Nb3Pt3Ge2Si (P-62m)

This crystal was derived from Nb3Ru3Ge2Si (P31m; itself a constructed crystal) by replacing Ru by Pt.

We optimised the atoms and lattice with plane-wave PBEsol in Quantum ESPRESSO, keeping the symmetry. We then ran mBEEF (VASP) on the result. For comparison we relaxed it with the machine-learned potential PET-OMat-S.

Computing times, on virtual CPUs of a shared Intel Xeon server
Method | k-points | One run
PBEsol (Quantum ESPRESSO) | 6×6×9 | 94 s on 6 CPUs
mBEEF (VASP) | 6×6×9 | not given
r2SCAN (GPAW) | 6×6×9 | not given
PET-OMat-S | n/a | under 1 s on 1 CPU
One run is the wall time to compute the 9-atom cell from scratch, at fixed geometry with those k-points, plus any analysis of its bands, orbitals and charges, which differs between methods.

mBEEF is a meta-GGA that was fitted to molecules, solids and adsorption together. The density of states is a broadened average over interpolated bands, and can be 20% or more from the value at the Fermi level itself.

Formation energy (eV/atom): PBEsol gives −0.646, PET-OMat-S gives −0.575
Volume per atom (Å³): PBEsol gives 15.44, PET-OMat-S gives 16.06
Bulk modulus (GPa): PET-OMat-S gives 200
Density of states at E_F (states/eV per atom): PBEsol gives 0.78, mBEEF gives 0.70

It has no band gap in PBEsol, and the states at the Fermi level are mainly Nb d.

At 0 K, PET-OMat-S finds it unstable, with imaginary vibration in a supercell of 72 atoms (down to 46i cm⁻¹).

{"space_group": "P-62m (No. 189)", "abc_angstrom": [6.484, 6.484, 3.816], "angles": [90, 90, 120], "sites": [["Si", "1a", 0, 0, 0], ["Ge", "2d", 0.3333, 0.6667, 0.5], ["Nb", "3f", 0, 0.5925, 0], ["Pt", "3g", 0, 0.2539, 0.5]]}